Relaxed structures from a DFT study of these cases:
- the etch step (*Si)2(*SiF)SiF + F2(g) → (*Si)(*SiF)SiF2 + *SiF (F2 breaking the Si-Si back bond) on Si(100)-(2×1), with one F on each dimer atom
- the etch step F2(g) → F (on a further Si) + F (on its neighbour Si and the site's own Si), with the surface's Si-Si (the named bond) parted (the first reaction of F2 near the Si-Si back bond of (*Si)2(*SiF)SiF) on Si(100)-(2×1), with one F on each dimer atom

They can include metastable forms and reference structures, such as a clean host or a free molecule. Learned potentials proposed many of the starting structures, and made any amorphous part.

A slab (F8H16Si56), relaxed in r2SCAN+rVV10 with the first 32 atoms held:
80
Lattice="10.8715 0 0 0 10.8715 0 0 0 27.5" pbc="T T F"
H 0.806 0.806 6.004
H 6.24 0.804 6
H 1.912 1.912 6.004
H 7.35 1.914 6
H 3.523 3.523 6.004
H 8.957 3.522 6
H 4.63 4.63 6.004
H 10.068 4.632 6
H 0.804 6.24 6
H 6.241 6.241 6.004
H 1.914 7.35 6
H 7.348 7.348 6.004
H 3.522 8.957 6
H 8.959 8.959 6.004
H 4.632 10.068 6
H 10.066 10.066 6.004
Si 0 0 6.927
Si 5.436 0 6.927
Si 2.718 2.718 6.927
Si 8.154 2.718 6.927
Si 0 5.436 6.927
Si 5.436 5.436 6.927
Si 2.718 8.154 6.927
Si 8.154 8.154 6.927
Si 4.077 1.359 8.286
Si 9.513 1.359 8.286
Si 1.359 4.077 8.286
Si 6.795 4.077 8.286
Si 4.077 6.795 8.286
Si 9.513 6.795 8.286
Si 1.359 9.513 8.286
Si 6.795 9.513 8.286
Si 8.134 0.02 9.643
Si 5.455 2.698 9.643
Si 10.852 2.738 9.643
Si 8.173 5.416 9.643
Si 2.698 5.456 9.643
Si 0.02 8.134 9.643
Si 5.416 8.173 9.643
Si 2.737 10.852 9.643
Si 1.359 1.359 10.93
Si 4.077 4.077 10.93
Si 6.794 6.795 10.93
Si 9.512 9.513 10.93
Si 6.795 1.359 11.069
Si 9.512 4.077 11.069
Si 1.359 6.795 11.069
Si 4.077 9.513 11.069
Si 0 0 12.258
Si 2.718 2.718 12.257
Si 5.435 5.436 12.257
Si 8.153 8.154 12.258
Si 5.435 0 12.46
Si 8.153 2.718 12.46
Si 0 5.436 12.46
Si 2.718 8.154 12.46
Si 9.568 1.304 13.727
Si 4.021 1.415 13.727
Si 1.414 4.021 13.727
Si 6.739 4.133 13.727
Si 4.132 6.739 13.727
Si 9.457 6.85 13.727
Si 6.85 9.457 13.727
Si 1.303 9.568 13.727
Si 2.215 0.503 14.931
Si 0.503 2.215 14.931
Si 4.933 3.221 14.93
Si 3.221 4.933 14.93
Si 7.65 5.939 14.931
Si 5.938 7.651 14.93
Si 10.368 8.657 14.931
Si 8.656 10.369 14.93
F 2.605 0.113 16.434
F 0.113 2.604 16.435
F 5.323 2.831 16.434
F 2.831 5.323 16.434
F 8.04 5.549 16.435
F 5.548 8.04 16.434
F 10.757 8.268 16.434
F 8.266 10.759 16.434

A slab (F10H16Si56), relaxed in r2SCAN+rVV10 with the first 32 atoms held:
82
Lattice="10.8715 0 0 0 10.8715 0 0 0 27.5" pbc="T T F"
H 0.806 0.806 6.004
H 6.24 0.804 6
H 1.912 1.912 6.004
H 7.35 1.914 6
H 3.523 3.523 6.004
H 8.957 3.522 6
H 4.63 4.63 6.004
H 10.068 4.632 6
H 0.804 6.24 6
H 6.241 6.241 6.004
H 1.914 7.35 6
H 7.348 7.348 6.004
H 3.522 8.957 6
H 8.959 8.959 6.004
H 4.632 10.068 6
H 10.066 10.066 6.004
Si 0 0 6.927
Si 5.436 0 6.927
Si 2.718 2.718 6.927
Si 8.154 2.718 6.927
Si 0 5.436 6.927
Si 5.436 5.436 6.927
Si 2.718 8.154 6.927
Si 8.154 8.154 6.927
Si 4.077 1.359 8.286
Si 9.513 1.359 8.286
Si 1.359 4.077 8.286
Si 6.795 4.077 8.286
Si 4.077 6.795 8.286
Si 9.513 6.795 8.286
Si 1.359 9.513 8.286
Si 6.795 9.513 8.286
Si 8.135 0.018 9.641
Si 5.452 2.699 9.643
Si 10.85 2.743 9.643
Si 8.174 5.418 9.643
Si 2.697 5.453 9.643
Si 0.021 8.128 9.643
Si 5.419 8.172 9.643
Si 2.737 10.854 9.641
Si 1.361 1.366 10.927
Si 4.073 4.076 10.935
Si 6.799 6.795 10.935
Si 9.51 9.505 10.926
Si 6.797 1.361 11.063
Si 9.517 4.088 11.073
Si 1.354 6.783 11.073
Si 4.075 9.51 11.063
Si 0 0 12.237
Si 2.71 2.724 12.27
Si 5.436 5.436 12.258
Si 8.162 8.148 12.269
Si 5.436 0 12.447
Si 8.153 2.728 12.45
Si 0 5.436 12.49
Si 2.718 8.143 12.45
Si 9.566 1.306 13.699
Si 4.032 1.415 13.718
Si 6.744 4.138 13.727
Si 4.128 6.734 13.727
Si 6.84 9.457 13.718
Si 1.305 9.566 13.699
Si 1.407 4.011 13.766
Si 9.464 6.861 13.766
Si 2.236 0.477 14.907
Si 0.51 2.16 14.923
Si 4.943 3.216 14.929
Si 3.23 4.926 14.944
Si 7.642 5.945 14.944
Si 5.929 7.656 14.929
Si 10.361 8.711 14.923
Si 8.636 10.394 14.907
F 2.618 0.08 16.41
F 5.335 2.819 16.43
F 5.537 8.052 16.43
F 8.253 10.791 16.41
F 0.114 2.403 16.461
F 2.883 5.321 16.456
F 7.991 5.55 16.455
F 10.758 8.466 16.46
F 10.856 4.73 16.771
F 0.016 6.139 16.771

A slab (F10H16Si56), relaxed in r2SCAN+rVV10 with the first 32 atoms held:
82
Lattice="10.8715 0 0 0 10.8715 0 0 0 27.5" pbc="T T F"
H 0.806 0.806 6.004
H 6.24 0.804 6
H 1.912 1.912 6.004
H 7.35 1.914 6
H 3.523 3.523 6.004
H 8.957 3.522 6
H 4.63 4.63 6.004
H 10.068 4.632 6
H 0.804 6.24 6
H 6.241 6.241 6.004
H 1.914 7.35 6
H 7.348 7.348 6.004
H 3.522 8.957 6
H 8.959 8.959 6.004
H 4.632 10.068 6
H 10.066 10.066 6.004
Si 0 0 6.927
Si 5.436 0 6.927
Si 2.718 2.718 6.927
Si 8.154 2.718 6.927
Si 0 5.436 6.927
Si 5.436 5.436 6.927
Si 2.718 8.154 6.927
Si 8.154 8.154 6.927
Si 4.077 1.359 8.286
Si 9.513 1.359 8.286
Si 1.359 4.077 8.286
Si 6.795 4.077 8.286
Si 4.077 6.795 8.286
Si 9.513 6.795 8.286
Si 1.359 9.513 8.286
Si 6.795 9.513 8.286
Si 8.136 0.017 9.644
Si 5.454 2.699 9.641
Si 10.854 2.738 9.643
Si 8.179 5.415 9.643
Si 2.693 5.457 9.643
Si 0.017 8.133 9.643
Si 5.418 8.172 9.641
Si 2.736 10.855 9.643
Si 1.359 1.362 10.936
Si 4.069 4.074 10.927
Si 6.802 6.796 10.927
Si 9.512 9.508 10.936
Si 6.797 1.361 11.063
Si 9.524 4.081 11.073
Si 1.348 6.79 11.073
Si 4.075 9.511 11.063
Si 5.436 5.435 12.238
Si 0 -0.001 12.258
Si 2.711 2.726 12.27
Si 8.158 8.145 12.27
Si 5.436 0 12.447
Si 2.708 8.155 12.45
Si 8.164 2.717 12.451
Si 0 5.436 12.489
Si 9.575 1.308 13.727
Si 4.021 1.405 13.718
Si 6.743 4.131 13.701
Si 4.13 6.741 13.698
Si 6.851 9.468 13.718
Si 1.299 9.564 13.728
Si 1.424 4.029 13.766
Si 9.448 6.843 13.766
Si 2.221 0.494 14.93
Si 0.509 2.206 14.944
Si 4.958 3.201 14.907
Si 3.275 4.927 14.923
Si 7.596 5.948 14.925
Si 5.913 7.673 14.906
Si 10.364 8.665 14.944
Si 8.653 10.379 14.93
F 2.617 0.103 16.431
F 5.352 2.817 16.411
F 5.515 8.054 16.409
F 8.256 10.771 16.431
F 0.112 2.553 16.455
F 3.031 5.325 16.459
F 7.835 5.555 16.463
F 10.759 8.313 16.455
F 0.704 5.443 16.779
F 10.166 5.414 16.793

A slab (F10H16Si56), relaxed in r2SCAN+rVV10 with the first 32 atoms held:
82
Lattice="10.8715 0 0 0 10.8715 0 0 0 22.5" pbc="T T F"
H 0.806 0.806 6.004
H 6.24 0.804 6
H 1.912 1.912 6.004
H 7.35 1.914 6
H 3.523 3.523 6.004
H 8.957 3.522 6
H 4.63 4.63 6.004
H 10.068 4.632 6
H 0.804 6.24 6
H 6.241 6.241 6.004
H 1.914 7.35 6
H 7.348 7.348 6.004
H 3.522 8.957 6
H 8.959 8.959 6.004
H 4.632 10.068 6
H 10.066 10.066 6.004
Si 0 0 6.927
Si 5.436 0 6.927
Si 2.718 2.718 6.927
Si 8.154 2.718 6.927
Si 0 5.436 6.927
Si 5.436 5.436 6.927
Si 2.718 8.154 6.927
Si 8.154 8.154 6.927
Si 4.077 1.359 8.286
Si 9.513 1.359 8.286
Si 1.359 4.077 8.286
Si 6.795 4.077 8.286
Si 4.077 6.795 8.286
Si 9.513 6.795 8.286
Si 1.359 9.513 8.286
Si 6.795 9.513 8.286
Si 2.721 0.016 9.624
Si 8.129 0.021 9.642
Si 5.441 2.704 9.647
Si 2.698 5.447 9.644
Si 0.026 8.114 9.643
Si 5.425 8.167 9.63
Si 10.854 2.741 9.655
Si 8.191 5.408 9.658
Si 6.792 6.782 10.931
Si 9.508 9.493 10.907
Si 1.361 1.378 10.958
Si 4.045 4.059 10.954
Si 4.097 9.565 10.99
Si 6.789 1.374 11.064
Si 9.548 4.084 11.114
Si 1.366 6.772 11.083
Si 8.172 8.125 12.249
Si 10.848 10.861 12.227
Si 2.717 2.709 12.34
Si 5.404 5.433 12.256
Si 2.721 8.248 12.339
Si 5.438 10.864 12.439
Si 8.127 2.74 12.464
Si 0.07 5.402 12.563
Si 4.198 6.948 13.585
Si 9.499 1.25 13.677
Si 6.698 4.154 13.743
Si 9.46 6.826 13.742
Si 6.867 9.449 13.688
Si 1.284 9.552 13.675
Si 4.021 1.349 13.755
Si 1.413 3.906 13.907
F 3.121 6.177 14.535
Si 2.177 0.43 14.938
Si 0.391 2.07 14.932
Si 7.637 5.948 14.948
Si 5.964 7.697 14.933
Si 10.372 8.643 14.912
Si 8.647 10.339 14.911
Si 5.072 3.037 15.031
Si 3.004 4.033 15.721
F 5.782 2.424 16.333
F 10.753 2.435 16.406
F 5.519 8.099 16.415
F 10.786 8.278 16.414
F 8.252 10.728 16.412
F 2.56 10.809 16.409
F 8.011 5.553 16.453
F 2.58 2.775 16.639
F 3.002 5.201 16.788
